Relaxed surfaces of SiCu3Pt6Co18 (P-3m1)

Miller indices refer to the conventional cell with roughly a = 5.2 Å, c = 28.9 Å. A slab's termination, or an adsorbate's site, needn't be the most stable one. Unless it was free, the lattice is the bulk crystal's, which may come from another functional.

A (0001) slab (36 Co, 6 Cu, 12 Pt and 2 Si atoms, net moment 71.7 μB), relaxed in r2SCAN:
56
Lattice="5.1788 0 0 -2.5894 4.485 0 0 0 41.0818" pbc="T T F"
Cu 1.273 0.735 7.112
Cu 3.906 0.735 7.112
Cu 2.589 3.015 7.112
Si 0 2.99 7.242
Co 0 1.446 9.231
Pt 2.589 1.495 9.233
Co -1.337 3.762 9.231
Co 1.337 3.762 9.231
Co 1.219 0.704 11.257
Co 3.96 0.704 11.257
Pt 0 2.99 11.296
Co 2.589 3.077 11.257
Co 0 1.406 13.339
Pt 2.589 1.495 13.314
Co -1.371 3.782 13.339
Co 1.371 3.782 13.339
Co 1.223 0.706 15.391
Co 3.956 0.706 15.391
Pt 0 2.99 15.397
Co 2.589 3.073 15.391
Co 0 1.407 17.452
Pt 2.589 1.495 17.454
Co -1.371 3.781 17.452
Co 1.371 3.781 17.452
Co 1.22 0.704 19.513
Co 3.959 0.704 19.513
Pt 0 2.99 19.51
Co 2.589 3.077 19.513
Co 0 1.408 21.569
Pt 2.589 1.495 21.572
Co -1.37 3.781 21.569
Co 1.37 3.781 21.569
Co 1.219 0.704 23.63
Co 3.96 0.704 23.63
Pt 0 2.99 23.628
Co 2.589 3.078 23.63
Co 0 1.412 25.691
Pt 2.589 1.495 25.685
Co -1.366 3.779 25.691
Co 1.366 3.779 25.691
Co 1.218 0.703 27.743
Co 3.961 0.703 27.743
Co 2.589 3.078 27.743
Pt 0 2.99 27.768
Co 0 1.407 29.825
Pt 2.589 1.495 29.786
Co -1.37 3.781 29.825
Co 1.37 3.781 29.825
Pt 0 2.99 31.849
Co 1.253 0.723 31.851
Co 3.926 0.723 31.851
Co 2.589 3.039 31.851
Si 2.589 1.495 33.84
Cu 0 1.47 33.969
Cu -1.316 3.75 33.969
Cu 1.316 3.75 33.969

A (0001) slab with C added as an adsorbate (1 C, 36 Co, 6 Cu, 12 Pt and 2 Si atoms, net moment 71 μB), relaxed in r2SCAN with the first 48 atoms held:
57
Lattice="5.1788 0 0 -2.5894 4.485 0 0 0 41.0818" pbc="T T F"
Cu 1.273 0.735 5.862
Cu 3.906 0.735 5.862
Cu 2.589 3.015 5.862
Si 0 2.99 5.992
Co 0 1.446 7.981
Pt 2.589 1.495 7.983
Co -1.337 3.762 7.981
Co 1.337 3.762 7.981
Co 1.219 0.704 10.007
Co 3.96 0.704 10.007
Pt 0 2.99 10.046
Co 2.589 3.077 10.007
Co 0 1.406 12.089
Pt 2.589 1.495 12.064
Co -1.371 3.782 12.089
Co 1.371 3.782 12.089
Co 1.223 0.706 14.141
Co 3.956 0.706 14.141
Pt 0 2.99 14.147
Co 2.589 3.073 14.141
Co 0 1.407 16.202
Pt 2.589 1.495 16.204
Co -1.371 3.781 16.202
Co 1.371 3.781 16.202
Co 1.22 0.704 18.263
Co 3.959 0.704 18.263
Pt 0 2.99 18.26
Co 2.589 3.077 18.263
Co 0 1.408 20.319
Pt 2.589 1.495 20.322
Co -1.37 3.781 20.319
Co 1.37 3.781 20.319
Co 1.219 0.704 22.38
Co 3.96 0.704 22.38
Pt 0 2.99 22.378
Co 2.589 3.078 22.38
Co 0 1.412 24.441
Pt 2.589 1.495 24.435
Co -1.366 3.779 24.441
Co 1.366 3.779 24.441
Co 1.218 0.703 26.493
Co 3.961 0.703 26.493
Pt 0 2.99 26.518
Co 2.589 3.078 26.493
Pt 2.589 1.495 28.536
Co 0 1.407 28.575
Co -1.37 3.781 28.575
Co 1.37 3.781 28.575
Co 1.23 0.716 30.584
Co 3.901 0.738 30.632
Pt 0.003 2.988 30.59
Co 2.585 3.062 30.584
Si 2.347 1.635 32.478
Cu -1.229 3.699 32.721
Cu 0.104 1.449 32.843
Cu 1.387 3.67 32.843
C 3.621 0.899 33.451

A (0001) slab with C added as an adsorbate (1 C, 36 Co, 6 Cu, 12 Pt and 2 Si atoms, net moment 71.3 μB), relaxed in r2SCAN with the first 48 atoms held:
57
Lattice="5.1788 0 0 -2.5894 4.485 0 0 0 41.0818" pbc="T T F"
Cu 1.273 0.735 5.862
Cu 3.906 0.735 5.862
Cu 2.589 3.015 5.862
Si 0 2.99 5.992
Co 0 1.446 7.981
Pt 2.589 1.495 7.983
Co -1.337 3.762 7.981
Co 1.337 3.762 7.981
Co 1.219 0.704 10.007
Co 3.96 0.704 10.007
Pt 0 2.99 10.046
Co 2.589 3.077 10.007
Co 0 1.406 12.089
Pt 2.589 1.495 12.064
Co -1.371 3.782 12.089
Co 1.371 3.782 12.089
Co 1.223 0.706 14.141
Co 3.956 0.706 14.141
Pt 0 2.99 14.147
Co 2.589 3.073 14.141
Co 0 1.407 16.202
Pt 2.589 1.495 16.204
Co -1.371 3.781 16.202
Co 1.371 3.781 16.202
Co 1.22 0.704 18.263
Co 3.959 0.704 18.263
Pt 0 2.99 18.26
Co 2.589 3.077 18.263
Co 0 1.408 20.319
Pt 2.589 1.495 20.322
Co -1.37 3.781 20.319
Co 1.37 3.781 20.319
Co 1.219 0.704 22.38
Co 3.96 0.704 22.38
Pt 0 2.99 22.378
Co 2.589 3.078 22.38
Co 0 1.412 24.441
Pt 2.589 1.495 24.435
Co -1.366 3.779 24.441
Co 1.366 3.779 24.441
Co 1.218 0.703 26.493
Co 3.961 0.703 26.493
Pt 0 2.99 26.518
Co 2.589 3.078 26.493
Pt 2.589 1.495 28.536
Co 0 1.407 28.575
Co -1.37 3.781 28.575
Co 1.37 3.781 28.575
Co 1.241 0.717 30.578
Co 3.927 0.76 30.587
Pt 0.021 3.002 30.63
Co 2.622 3.021 30.587
Si 2.398 1.385 32.514
Cu 1.411 3.805 32.677
Cu 0.084 1.489 32.82
Cu -1.258 3.813 32.82
C 3.657 2.111 33.547

A (0001) slab with CH3 added as an adsorbate (1 C, 36 Co, 6 Cu, 3 H, 12 Pt and 2 Si atoms, net moment 71.2 μB), relaxed in r2SCAN with the first 48 atoms held:
60
Lattice="5.1788 0 0 -2.5894 4.485 0 0 0 41.0818" pbc="T T F"
Cu 1.273 0.735 5.862
Cu 3.906 0.735 5.862
Cu 2.589 3.015 5.862
Si 0 2.99 5.992
Co 0 1.446 7.981
Pt 2.589 1.495 7.983
Co -1.337 3.762 7.981
Co 1.337 3.762 7.981
Co 1.219 0.704 10.007
Co 3.96 0.704 10.007
Pt 0 2.99 10.046
Co 2.589 3.077 10.007
Co 0 1.406 12.089
Pt 2.589 1.495 12.064
Co -1.371 3.782 12.089
Co 1.371 3.782 12.089
Co 1.223 0.706 14.141
Co 3.956 0.706 14.141
Pt 0 2.99 14.147
Co 2.589 3.073 14.141
Co 0 1.407 16.202
Pt 2.589 1.495 16.204
Co -1.371 3.781 16.202
Co 1.371 3.781 16.202
Co 1.22 0.704 18.263
Co 3.959 0.704 18.263
Pt 0 2.99 18.26
Co 2.589 3.077 18.263
Co 0 1.408 20.319
Pt 2.589 1.495 20.322
Co -1.37 3.781 20.319
Co 1.37 3.781 20.319
Co 1.219 0.704 22.38
Co 3.96 0.704 22.38
Pt 0 2.99 22.378
Co 2.589 3.078 22.38
Co 0 1.412 24.441
Pt 2.589 1.495 24.435
Co -1.366 3.779 24.441
Co 1.366 3.779 24.441
Co 1.218 0.703 26.493
Co 3.961 0.703 26.493
Pt 0 2.99 26.518
Co 2.589 3.078 26.493
Pt 2.589 1.495 28.536
Co 0 1.407 28.575
Co -1.37 3.781 28.575
Co 1.37 3.781 28.575
Co 1.234 0.714 30.62
Co 3.941 0.713 30.62
Pt -0.002 2.99 30.565
Co 2.587 3.058 30.62
Si 2.586 1.496 32.473
Cu -0.004 1.503 32.77
Cu -1.291 3.734 32.77
Cu 1.282 3.734 32.771
C -0.003 2.994 34.425
H -0.003 1.979 34.85
H -0.881 3.501 34.851
H 0.876 3.5 34.852

A (0001) slab with CH3 added as an adsorbate (1 C, 36 Co, 6 Cu, 3 H, 12 Pt and 2 Si atoms, net moment 71.1 μB), relaxed in r2SCAN with the first 48 atoms held:
60
Lattice="5.1788 0 0 -2.5894 4.485 0 0 0 41.0818" pbc="T T F"
Cu 1.273 0.735 5.862
Cu 3.906 0.735 5.862
Cu 2.589 3.015 5.862
Si 0 2.99 5.992
Co 0 1.446 7.981
Pt 2.589 1.495 7.983
Co -1.337 3.762 7.981
Co 1.337 3.762 7.981
Co 1.219 0.704 10.007
Co 3.96 0.704 10.007
Pt 0 2.99 10.046
Co 2.589 3.077 10.007
Co 0 1.406 12.089
Pt 2.589 1.495 12.064
Co -1.371 3.782 12.089
Co 1.371 3.782 12.089
Co 1.223 0.706 14.141
Co 3.956 0.706 14.141
Pt 0 2.99 14.147
Co 2.589 3.073 14.141
Co 0 1.407 16.202
Pt 2.589 1.495 16.204
Co -1.371 3.781 16.202
Co 1.371 3.781 16.202
Co 1.22 0.704 18.263
Co 3.959 0.704 18.263
Pt 0 2.99 18.26
Co 2.589 3.077 18.263
Co 0 1.408 20.319
Pt 2.589 1.495 20.322
Co -1.37 3.781 20.319
Co 1.37 3.781 20.319
Co 1.219 0.704 22.38
Co 3.96 0.704 22.38
Pt 0 2.99 22.378
Co 2.589 3.078 22.38
Co 0 1.412 24.441
Pt 2.589 1.495 24.435
Co -1.366 3.779 24.441
Co 1.366 3.779 24.441
Co 1.218 0.703 26.493
Co 3.961 0.703 26.493
Pt 0 2.99 26.518
Co 2.589 3.078 26.493
Pt 2.589 1.495 28.536
Co 0 1.407 28.575
Co -1.37 3.781 28.575
Co 1.37 3.781 28.575
Co 1.244 0.719 30.565
Co 3.935 0.719 30.565
Co 2.59 3.05 30.565
Pt 0 2.991 30.695
Si 2.592 1.496 32.457
Cu 0.001 1.445 32.779
Cu -1.338 3.766 32.777
Cu 1.341 3.765 32.777
C 0.003 0.005 34.466
H 0.002 1.019 34.89
H -1.708 3.982 34.888
H 1.713 3.982 34.888
